Relaxed structures from a DFT study of these cases:
- Si on In's site with added H near the interface of amorphous HfO2 on amorphous In3GaZn2O8
- Si on In's site near the interface of amorphous HfO2 on amorphous In3GaZn2O8

They can include metastable forms and reference structures, such as a clean host or a free molecule. Learned potentials proposed many of the starting structures, and made any amorphous part.

A periodic cell (Ga10HHf40In29O160SiZn20, charge +2), relaxed in r2SCAN:
261
Lattice="11 0 0 0 11 0 0 0 26.6804" pbc="T T T"
O 4.355 5.747 0.327
In 1.73 9.26 0.266
O 5.071 0.018 0.521
Ga 0.851 4.083 0.749
O 3.48 8.267 0.729
In 9.642 1.834 0.95
O 10.525 5.397 0.91
Zn 5.043 1.884 1.083
O 0.411 7.793 1.134
O 7.014 5.302 1.419
Zn 6.916 7.391 1.421
O 7.426 9.647 1.475
O 8.865 7.339 1.606
In 9.624 9.391 1.785
O 0.586 2.62 1.921
O 0.709 10.224 1.911
In 1.89 0.966 1.987
O 1.952 5.045 2
In 4.866 9.508 1.958
In 3.666 6.509 2.108
Zn 7.214 0.424 2.218
In 8.893 5.247 2.321
O 3.571 2.173 2.442
Zn 5.921 4.114 2.421
Ga 0.743 6.454 2.405
O 9.236 0.407 2.466
O 6.426 2.272 2.489
O 9.153 3.193 2.794
O 5.398 7.612 2.766
O 3.138 10.42 2.945
Zn 3.028 3.813 3.327
O 2.124 7.335 3.305
O 4.612 5.017 3.458
O 5.795 10.714 3.535
O 10.529 5.886 3.664
In 1.55 9.246 3.695
Zn 4.254 0.864 3.833
Zn 7.735 2.394 3.94
O 10.274 9.089 3.888
In 0.006 3.426 3.989
O 7.914 5.614 4.227
O 0.701 1.312 4.265
In 9.969 0.14 4.481
In 5.779 6.549 4.64
In 9.244 7.368 4.63
O 8.024 0.662 4.932
O 1.872 3.948 4.852
O 7.285 8.055 4.949
In 6.649 9.928 5.295
O 3.522 1.368 5.504
O 7.084 3.055 5.673
O 9.846 3.704 5.693
O 3.855 6.889 5.693
Ga 8.119 4.617 5.818
O 1.883 9.307 5.761
In 1.552 1.206 6.216
In 2.616 5.27 6.274
O 6.296 5.404 6.303
O 4.763 9.721 6.352
O 10.674 0.061 6.503
O 9.982 7.883 6.508
Ga 3.384 8.467 6.495
Ga 4.273 0.427 6.905
In 7.655 1.41 6.928
Zn 5.49 3.564 6.863
Zn 0.32 9.199 6.923
O 7.471 10.348 7.192
O 5.588 1.577 7.456
O 8.762 5.332 7.466
O 3.825 4.222 7.564
In 10.589 3.987 7.711
O 1.124 5.489 7.685
O 2.758 0.324 7.936
O 0.858 2.252 7.939
Ga 9.213 7.07 7.912
O 9.069 2.311 8.108
Zn 6.617 5.975 8.059
O 2.973 8.039 8.274
In 10.352 0.579 8.551
O 7.605 7.586 8.733
O 0.53 9.735 8.821
O 6.341 4.108 8.88
Zn 1.515 6.849 9.047
H 4.62 7.182 9.124
In 7.06 9.738 9.091
Zn 2.192 1.886 9.328
O 10.444 7.009 9.282
Zn 5.413 1.299 9.457
O 5.277 6.546 9.479
In 2.669 9.735 9.497
In 4.342 4.499 9.566
O 9.086 10.037 9.722
O 4.951 10.357 9.655
O 7.281 1.112 9.754
In 8.007 3.29 9.759
O 10.005 4.237 9.817
O 4.005 2.469 9.924
Ga 10.491 8.81 10.239
O 10.463 1.182 10.521
O 3.029 6.002 10.603
O 2.379 0.328 10.816
Ga 9.783 5.906 10.765
O 1.246 8.101 10.756
In 7.016 7.09 10.871
O 1.644 2.976 11.093
O 7.945 5.282 11.164
O 6.721 9.083 11.179
In 8.579 0.531 11.295
O 9.165 7.653 11.296
O 3.763 8.649 11.374
In 10.599 3.017 11.575
Ga 5.164 10.03 11.56
Si 3.67 7.081 11.707
O 8.485 2.682 11.768
Zn 0.773 0.367 11.871
In 3.561 1.856 11.947
In 2.011 4.727 12.129
O 10.686 9.741 12.126
O 5.413 0.832 12.238
O 3.992 3.975 12.18
O 10.902 5.272 12.153
O 5.174 6.647 12.333
In 1.154 8.37 12.832
Zn 8.011 4.21 12.887
O 2.7 6.717 13.031
O 10.787 1.514 13.143
In 8.997 8.755 13.066
O 8.02 10.672 13.081
Ga 4.934 5.013 13.311
O 2.553 0.965 13.568
O 5.094 9.782 13.567
O 6.388 4.117 13.839
O 1.2 3.929 13.947
O 7.613 7.512 13.932
O 10.59 7.476 13.878
Zn 5.837 8.047 13.991
Hf 6.288 0.407 14.225
O 9.161 4.544 14.401
Hf 10.897 5.559 14.382
Zn 3.32 10.357 14.369
O 2.188 8.736 14.638
Zn 9.716 0.71 14.672
Hf 1.132 2.008 14.712
O 4.263 5.343 15.001
O 5.178 1.936 15.103
O 8 0.503 15.41
O 0.432 10.939 15.366
Hf 3.118 7.061 15.46
Zn 8.215 6.706 15.557
O 10.393 2.414 15.665
O 4.903 7.986 15.665
Hf 5.782 3.906 15.829
O 1.435 5.961 15.759
O 5.732 10.693 16.083
O 2.429 2.359 16.222
O 9.943 5.946 16.24
O 3.043 10.7 16.29
O 7.438 2.845 16.424
O 6.885 5.482 16.405
Hf 9.23 3.862 16.452
Hf 1.279 9.761 16.713
Hf 4.288 1.179 16.849
O 7.654 7.982 17.003
Hf 5.818 8.951 17.222
O 2.494 7.844 17.281
Hf 7.795 0.964 17.351
O 4.569 3.431 17.354
O 10.787 8.283 17.375
O 0.143 4.133 17.562
Hf 0.608 6.388 17.645
O 9.488 10.711 17.659
Hf 2.038 3.326 17.913
O 9.239 2.119 18.238
O 8.626 4.681 18.215
O 5.921 1.28 18.269
Hf 9.037 8.829 18.339
Hf 7.066 6.034 18.372
O 5.306 7.402 18.425
O 4.49 9.928 18.514
O 7.216 10.058 18.496
O 1.264 10.695 18.483
O 3.346 1.857 18.667
O 2.17 5.213 18.684
O 0.886 2.168 19.122
Hf 10.474 0.592 19.251
O 5.975 4.804 19.334
Hf 10.062 3.712 19.441
Hf 3.615 8.177 19.413
Hf 5.223 2.994 19.45
O 10.677 5.897 19.49
O 8.338 7.22 19.487
O 1.508 7.751 19.753
O 10.011 9.509 19.993
Hf 5.895 10.722 20.044
Hf 2.49 0.695 20.119
O 6.829 2.418 20.476
Hf 1.536 5.808 20.64
O 3.639 6.574 20.643
O 4.515 1.056 20.725
O 9.814 1.98 20.705
O 8.707 4.525 20.722
O 2.715 9.738 20.748
O 5.072 9.052 20.902
O 0.621 0.209 21.015
O 0.487 4.022 21.034
O 4.286 3.696 21.134
Hf 9.295 6.367 21.152
Hf 0.7 9.092 21.205
O 7.336 10.658 21.375
O 2.292 1.947 21.729
O 0.109 6.997 21.87
Hf 7.498 3.468 21.975
Hf 0.304 2.168 22.099
O 8.025 7.625 22.089
Hf 4.41 5.503 22.222
O 6.425 5.194 22.38
O 2.269 5.654 22.53
Hf 3.905 9.148 22.614
Hf 4.152 2.163 22.663
Hf 8.209 9.536 22.671
O 1.966 8.577 22.828
O 10.224 9.404 22.798
O 4.201 0.048 23.117
O 8.88 5.388 23.079
O 6.2 2.358 23.24
O 8.913 2.621 23.266
O 4.806 7.376 23.266
O 4.043 4.062 23.623
O 0.602 0.688 23.726
O 0.449 3.27 23.82
Hf 7.273 6.587 23.804
Hf 1.362 6.873 23.834
O 7.281 8.649 24.269
O 8.623 10.926 24.255
Hf 9.732 4.218 24.545
O 3.222 1.848 24.564
Hf 7.533 1.708 24.68
Hf 10.517 10.254 24.695
O 6.141 0.194 24.925
O 10.943 5.916 24.909
O 3.756 9.208 24.858
O 5.765 5.798 24.992
O 2.813 6.307 25.053
O 0.595 8.508 25.244
Hf 4.136 0.13 25.269
Hf 1.183 1.9 25.273
O 8.054 3.512 25.486
O 8.417 6.262 25.497
Hf 3.869 4.318 25.598
Hf 4.497 7.385 25.594
Hf 7.291 9.89 26.075
O 10.857 0.566 26.206
O 10.609 3.128 26.201
O 9.297 9.149 26.218
O 2.182 3.511 26.29
Zn 6.77 4.69 26.295
O 5.301 3.151 26.355
Hf 10.044 7.115 26.356
O 2.395 0.321 26.516
O 7.938 0.964 26.646
O 6.048 8.293 26.561

A periodic cell (Ga10HHf40In29O160SiZn20, charge +2), relaxed in r2SCAN:
261
Lattice="11 0 0 0 11 0 0 0 26.6804" pbc="T T T"
O 4.36 5.737 0.337
In 1.739 9.246 0.269
O 5.086 0.007 0.522
O 3.489 8.257 0.741
Ga 0.856 4.078 0.753
O 10.54 5.398 0.933
In 9.651 1.823 0.962
Zn 5.087 1.875 1.07
O 0.416 7.791 1.146
O 7.019 5.292 1.438
Zn 6.926 7.382 1.414
O 7.437 9.64 1.483
O 8.872 7.332 1.59
In 9.631 9.38 1.807
O 0.602 2.607 1.926
O 0.723 10.214 1.923
In 1.912 0.95 1.963
O 1.958 5.035 2.014
In 4.886 9.499 1.96
In 3.679 6.501 2.12
Zn 7.24 0.419 2.232
In 8.902 5.263 2.343
O 3.59 2.16 2.407
Zn 5.934 4.102 2.446
Ga 0.75 6.45 2.413
O 9.253 0.398 2.494
O 6.427 2.257 2.527
O 9.156 3.197 2.786
O 5.418 7.604 2.772
O 3.159 10.417 2.95
Zn 3.039 3.789 3.292
O 2.138 7.325 3.316
O 4.616 5.007 3.476
O 5.827 10.7 3.542
O 10.543 5.897 3.691
In 1.567 9.242 3.7
Zn 4.299 0.875 3.798
O 10.29 9.072 3.914
Zn 7.764 2.393 3.964
In 0.009 3.412 3.972
O 7.931 5.628 4.247
O 0.693 1.3 4.272
In 9.992 0.108 4.526
In 5.826 6.555 4.632
In 9.299 7.362 4.728
O 1.899 3.863 4.844
O 8.062 0.669 4.971
O 7.331 8.058 4.98
In 6.683 9.931 5.304
O 3.572 1.402 5.466
O 7.091 3.063 5.69
O 9.833 3.692 5.663
O 3.901 6.885 5.678
Ga 8.123 4.628 5.835
O 1.896 9.279 5.763
In 1.598 1.283 6.178
In 2.684 5.234 6.196
O 6.308 5.414 6.316
O 4.78 9.733 6.335
Ga 3.415 8.465 6.462
O 10.768 0.037 6.552
O 10.002 7.956 6.611
Ga 4.318 0.454 6.859
Zn 5.5 3.584 6.903
In 7.663 1.425 6.965
Zn 0.42 9.199 7.04
O 7.459 10.362 7.212
O 1.064 5.517 7.439
O 5.6 1.601 7.472
O 8.82 5.386 7.455
O 3.826 4.264 7.617
In 10.595 3.995 7.659
O 2.791 0.366 7.878
O 0.9 2.296 7.909
Ga 9.265 7.096 8.01
O 9.114 2.342 8.089
Zn 6.577 6.024 8.059
O 2.942 8.085 8.237
In 10.392 0.594 8.539
Zn 1.528 6.774 8.791
O 7.599 7.56 8.782
O 6.385 4.136 8.864
O 0.645 9.687 9.015
In 7.108 9.73 9.118
Zn 2.206 1.941 9.297
H 4.484 7.126 9.332
O 10.588 7.106 9.37
In 2.827 9.861 9.414
Zn 5.48 1.298 9.489
O 5.182 6.47 9.529
In 4.409 4.45 9.637
O 9.13 10.085 9.644
O 7.346 1.173 9.735
In 8.073 3.355 9.743
O 5.027 10.353 9.65
O 10.076 4.314 9.779
O 4.023 2.426 9.881
Ga 10.476 8.878 10.37
O 10.528 1.295 10.458
O 2.487 6.348 10.528
O 2.377 0.407 10.769
Ga 9.791 5.951 10.792
In 6.871 7.021 10.892
O 1.712 3.055 11.142
O 7.988 5.281 11.143
O 6.763 9.091 11.232
In 8.662 0.613 11.281
O 9.126 7.683 11.266
O 3.696 8.72 11.254
In 10.653 3.109 11.569
Si 2.598 7.593 11.631
O 1.158 8.352 11.589
Ga 5.149 10.015 11.592
O 8.57 2.731 11.738
Zn 0.767 0.435 11.774
In 3.551 1.913 11.918
O 4.091 4.211 11.881
In 2.066 4.87 12.088
O 10.315 9.992 12.069
O 5.34 0.855 12.202
O 10.892 5.303 12.164
O 5.609 6.741 12.541
Zn 8 4.194 12.887
In 8.579 8.866 12.884
O 7.86 10.874 13.009
O 10.847 1.54 13.142
O 2.711 6.758 13.068
Ga 5.023 5.153 13.171
O 2.546 1.038 13.582
In 0.564 9.082 13.559
O 5.042 9.814 13.565
O 6.337 4.022 13.745
O 1.266 4.064 13.912
O 10.284 7.529 13.912
Zn 5.692 7.994 13.995
Hf 6.252 0.426 14.224
Hf 10.841 5.68 14.339
O 9.22 4.485 14.368
O 7.538 8.071 14.381
Zn 3.341 10.425 14.409
Hf 1.187 2.233 14.616
Zn 9.746 0.697 14.729
O 2.253 8.778 14.709
O 4.256 5.309 14.879
O 5.142 1.953 15.083
O 0.209 10.412 15.193
Hf 3.098 7.009 15.324
O 7.988 0.469 15.419
Zn 8.264 6.848 15.606
O 10.476 2.329 15.674
Hf 5.782 3.934 15.749
O 1.375 6.022 15.727
O 4.811 7.973 15.716
O 5.664 10.706 16.09
O 2.417 2.446 16.201
O 9.909 5.939 16.233
O 6.894 5.502 16.343
O 2.924 10.819 16.298
O 7.453 2.848 16.366
Hf 9.248 3.843 16.427
Hf 4.28 1.228 16.839
Hf 1.32 9.646 16.79
O 7.604 7.938 17.146
Hf 5.788 8.945 17.213
Hf 7.78 0.967 17.341
O 4.607 3.428 17.316
O 2.405 7.861 17.259
O 10.729 8.255 17.441
O 0.131 4.136 17.545
Hf 0.582 6.388 17.644
O 9.472 10.713 17.683
Hf 2.017 3.336 17.921
O 9.238 2.131 18.212
O 8.617 4.673 18.18
O 5.91 1.294 18.266
Hf 7.072 6.038 18.338
O 5.265 7.405 18.43
Hf 8.998 8.839 18.399
O 4.463 9.926 18.512
O 7.193 10.082 18.499
O 1.243 10.667 18.511
O 3.334 1.888 18.67
O 2.156 5.222 18.677
O 0.867 2.162 19.116
Hf 10.458 0.593 19.26
O 5.961 4.821 19.314
Hf 5.225 3.015 19.433
Hf 10.043 3.712 19.434
Hf 3.622 8.177 19.437
O 10.669 5.887 19.496
O 8.325 7.195 19.524
O 1.506 7.759 19.78
O 9.981 9.519 20.042
Hf 5.879 10.728 20.041
Hf 2.48 0.702 20.119
O 6.817 2.422 20.476
Hf 1.528 5.811 20.646
O 4.498 1.056 20.724
O 9.794 1.984 20.701
O 8.691 4.519 20.712
O 3.629 6.563 20.654
O 2.706 9.755 20.774
O 5.056 9.046 20.9
O 0.609 0.221 21.025
O 0.476 4.017 21.032
O 4.29 3.697 21.136
Hf 9.29 6.356 21.163
Hf 0.696 9.098 21.222
O 7.307 10.645 21.387
O 2.283 1.953 21.733
O 0.106 6.992 21.881
Hf 7.494 3.464 21.977
Hf 0.291 2.17 22.099
O 8.032 7.623 22.11
Hf 4.408 5.497 22.225
O 6.424 5.192 22.386
O 2.262 5.644 22.537
Hf 3.9 9.148 22.622
Hf 4.149 2.162 22.658
Hf 8.208 9.537 22.68
O 1.963 8.572 22.842
O 10.225 9.402 22.819
O 4.204 0.046 23.123
O 8.875 5.373 23.083
O 6.199 2.355 23.244
O 8.913 2.615 23.27
O 4.806 7.374 23.273
O 4.042 4.058 23.627
O 0.598 0.686 23.733
O 0.447 3.267 23.825
Hf 7.273 6.585 23.81
Hf 1.361 6.864 23.839
O 7.281 8.65 24.279
O 8.623 10.927 24.269
O 3.223 1.845 24.569
Hf 9.732 4.214 24.552
Hf 7.531 1.71 24.686
Hf 10.517 10.252 24.708
O 6.145 0.194 24.931
O 10.944 5.908 24.92
O 3.757 9.205 24.868
O 5.766 5.794 25.002
O 2.816 6.302 25.061
Hf 4.141 0.129 25.269
Hf 1.183 1.902 25.272
O 0.595 8.501 25.256
O 8.057 3.51 25.493
O 8.42 6.259 25.503
Hf 3.877 4.311 25.602
Hf 4.498 7.38 25.599
Hf 7.294 9.89 26.084
O 10.865 0.568 26.219
O 10.612 3.128 26.21
O 9.302 9.15 26.229
O 5.319 3.144 26.346
O 2.189 3.508 26.297
Zn 6.779 4.692 26.308
Hf 10.046 7.116 26.364
O 2.402 0.307 26.518
O 6.05 8.291 26.571
O 7.938 0.965 26.663

A periodic cell (Ga10HHf40In29O160SiZn20, charge +2), relaxed in r2SCAN:
261
Lattice="11 0 0 0 11 0 0 0 26.6804" pbc="T T T"
In 1.717 9.257 0.248
O 4.348 5.747 0.337
O 5.049 0.022 0.514
Ga 0.845 4.089 0.739
O 3.466 8.271 0.733
In 9.627 1.844 0.934
O 10.516 5.405 0.912
Zn 5.043 1.887 1.069
O 0.391 7.805 1.135
O 7.005 5.307 1.425
Zn 6.9 7.395 1.424
O 7.396 9.659 1.479
O 8.847 7.347 1.626
In 9.607 9.4 1.771
O 0.586 2.627 1.922
O 0.694 10.239 1.89
In 1.892 0.973 1.951
O 1.946 5.061 1.986
In 4.863 9.516 1.955
In 3.656 6.523 2.116
Zn 7.2 0.436 2.23
In 8.883 5.249 2.326
O 9.221 0.415 2.449
O 3.567 2.184 2.435
Zn 5.898 4.129 2.421
Ga 0.728 6.459 2.399
O 6.411 2.285 2.489
O 9.153 3.199 2.787
O 5.386 7.622 2.776
O 3.127 10.435 2.932
Zn 3.022 3.827 3.306
O 2.103 7.347 3.31
O 4.608 5.034 3.483
O 5.772 10.723 3.553
O 10.511 5.897 3.66
In 1.527 9.265 3.659
Zn 4.231 0.879 3.83
Zn 7.721 2.449 3.932
O 10.259 9.108 3.887
In 0.02 3.418 3.99
O 7.894 5.621 4.25
O 0.695 1.302 4.27
In 9.943 0.163 4.458
In 9.222 7.382 4.599
In 5.778 6.567 4.666
O 1.88 3.992 4.829
O 7.998 0.702 4.904
O 7.275 8.085 4.938
In 6.639 9.952 5.305
O 3.499 1.361 5.516
O 7.073 3.111 5.674
O 9.842 3.688 5.677
O 3.839 6.938 5.682
O 1.862 9.418 5.735
Ga 8.132 4.647 5.851
In 1.54 1.052 6.21
In 2.645 5.28 6.264
O 6.32 5.494 6.39
O 4.779 9.738 6.438
O 10.608 0.042 6.497
O 9.971 7.812 6.496
Ga 3.346 8.517 6.476
Ga 4.284 0.479 6.921
In 7.685 1.443 6.891
Zn 5.523 3.629 6.892
Zn 0.256 9.174 6.863
O 7.542 10.371 7.174
O 5.621 1.617 7.434
O 8.793 5.25 7.517
O 3.874 4.306 7.611
O 1.125 5.454 7.644
In 10.631 3.934 7.686
O 0.885 2.181 7.915
Ga 9.244 6.981 7.915
O 2.787 0.242 7.97
O 9.091 2.314 8.095
Zn 6.521 6.021 8.19
O 2.85 8.087 8.215
In 10.342 0.596 8.566
O 7.658 7.54 8.767
O 0.414 9.702 8.767
H 4.733 9.814 8.781
O 6.347 4.117 8.938
Zn 1.526 6.782 9.012
In 7.261 9.681 9.067
Zn 2.183 1.817 9.33
O 10.47 6.981 9.291
Zn 5.572 1.407 9.444
O 5.197 10.362 9.432
In 2.399 9.659 9.53
In 4.343 4.388 9.645
O 7.382 1.14 9.777
In 8.088 3.329 9.773
O 10.106 4.189 9.81
O 9.14 10.057 9.83
O 4.019 2.347 9.87
O 5.375 6.599 9.867
Ga 10.491 8.781 10.289
O 10.553 1.186 10.536
O 3.02 6.024 10.531
O 1.267 8.117 10.728
O 2.383 0.28 10.812
Ga 9.883 5.855 10.762
Si 4.236 7.076 10.939
In 7.215 7.106 11.013
O 1.746 3.001 11.107
O 3.878 8.654 11.067
O 6.747 9.086 11.126
O 8.062 5.258 11.164
In 8.661 0.58 11.36
O 9.274 7.638 11.363
In 10.703 3.016 11.639
Ga 5.201 9.969 11.588
O 8.567 2.698 11.78
In 3.557 1.84 11.921
Zn 0.812 0.32 11.951
O 4.11 4.003 12.007
O 5.396 0.765 12.117
O 10.956 5.238 12.15
In 2.099 4.783 12.161
O 10.763 9.689 12.166
O 5.035 6.739 12.388
In 1.216 8.233 12.833
Zn 8.13 4.217 12.921
O 8.014 10.639 13.071
O 10.76 1.457 13.167
Ga 4.974 5.043 13.224
In 9.079 8.771 13.159
O 2.561 0.931 13.537
O 2.156 6.42 13.482
O 5.09 9.741 13.533
O 6.439 4.155 13.75
O 7.596 7.482 13.838
O 1.198 3.804 13.909
O 10.581 7.495 13.978
Zn 5.793 7.981 13.998
Hf 6.299 0.356 14.223
O 9.289 4.571 14.399
Hf 0.081 5.579 14.414
Zn 3.327 10.326 14.38
O 2.236 8.72 14.63
Zn 9.719 0.679 14.747
Hf 1.14 1.948 14.73
O 4.3 5.276 14.924
O 5.215 1.922 15.02
O 7.984 0.418 15.422
Hf 3.068 6.934 15.393
O 0.426 10.882 15.36
Zn 8.284 6.691 15.487
O 10.407 2.369 15.707
Hf 5.841 3.891 15.746
O 4.852 7.915 15.652
O 1.512 5.752 15.969
O 5.671 10.656 16.032
O 2.453 2.393 16.204
O 6.945 5.457 16.342
O 10.009 5.956 16.253
O 3.019 10.748 16.284
O 7.493 2.815 16.352
Hf 9.27 3.88 16.431
Hf 1.304 9.714 16.708
Hf 4.29 1.22 16.804
O 7.64 7.961 16.949
Hf 5.783 8.909 17.18
O 4.673 3.397 17.29
O 2.44 7.833 17.257
Hf 7.795 0.963 17.354
O 10.763 8.287 17.378
O 0.092 4.092 17.618
Hf 0.61 6.419 17.709
O 9.469 10.701 17.657
Hf 1.976 3.326 17.905
O 5.913 1.258 18.241
O 8.604 4.65 18.204
O 9.211 2.087 18.281
Hf 7.062 6.011 18.324
Hf 9.002 8.817 18.314
O 5.285 7.371 18.397
O 4.468 9.884 18.492
O 7.186 10.029 18.458
O 1.256 10.662 18.477
O 3.343 1.887 18.64
O 2.165 5.158 18.749
O 0.878 2.126 19.126
Hf 10.459 0.56 19.253
O 5.961 4.804 19.31
Hf 5.219 2.99 19.417
Hf 3.594 8.143 19.388
Hf 10.021 3.683 19.459
O 10.653 5.869 19.516
O 8.314 7.199 19.457
O 1.474 7.705 19.723
O 9.99 9.48 19.982
Hf 5.871 10.684 20.01
Hf 2.482 0.676 20.074
O 6.817 2.416 20.453
O 4.502 1.03 20.691
O 9.803 1.944 20.723
O 8.68 4.52 20.733
Hf 1.511 5.771 20.663
O 3.613 6.571 20.661
O 2.698 9.705 20.719
O 5.057 9.024 20.884
O 0.621 0.179 21.007
O 0.466 3.99 21.044
O 4.298 3.683 21.13
Hf 9.268 6.366 21.145
Hf 0.684 9.069 21.186
O 7.316 10.642 21.341
O 2.289 1.926 21.697
O 0.087 6.984 21.878
Hf 7.459 3.458 21.966
Hf 0.308 2.139 22.086
O 7.996 7.63 22.076
Hf 4.397 5.487 22.221
O 6.41 5.193 22.381
O 2.251 5.633 22.548
Hf 4.137 2.143 22.641
Hf 3.89 9.128 22.588
Hf 8.189 9.54 22.656
O 1.949 8.562 22.815
O 10.203 9.404 22.787
O 4.194 0.026 23.098
O 8.867 5.407 23.088
O 6.176 2.344 23.233
O 8.873 2.63 23.266
O 4.795 7.369 23.268
O 4.028 4.045 23.621
O 0.598 0.671 23.719
O 0.426 3.249 23.811
Hf 7.252 6.595 23.799
Hf 1.345 6.868 23.834
O 8.604 10.934 24.245
O 7.266 8.656 24.262
O 3.201 1.826 24.541
Hf 9.717 4.209 24.529
Hf 7.51 1.714 24.679
Hf 10.495 10.254 24.682
O 6.123 0.191 24.921
O 10.924 5.911 24.911
O 3.726 9.198 24.855
O 5.746 5.794 24.992
O 2.797 6.306 25.062
O 0.571 8.504 25.238
Hf 4.119 0.119 25.251
Hf 1.17 1.898 25.262
O 8.052 3.511 25.499
O 8.388 6.28 25.508
Hf 3.865 4.322 25.594
Hf 4.481 7.385 25.594
Hf 7.273 9.893 26.071
O 10.835 0.574 26.192
O 10.606 3.138 26.199
O 9.278 9.152 26.221
O 5.301 3.151 26.34
O 2.182 3.501 26.287
Zn 6.77 4.703 26.294
Hf 10.026 7.112 26.353
O 2.379 0.319 26.504
O 7.918 0.965 26.643
O 6.034 8.293 26.56
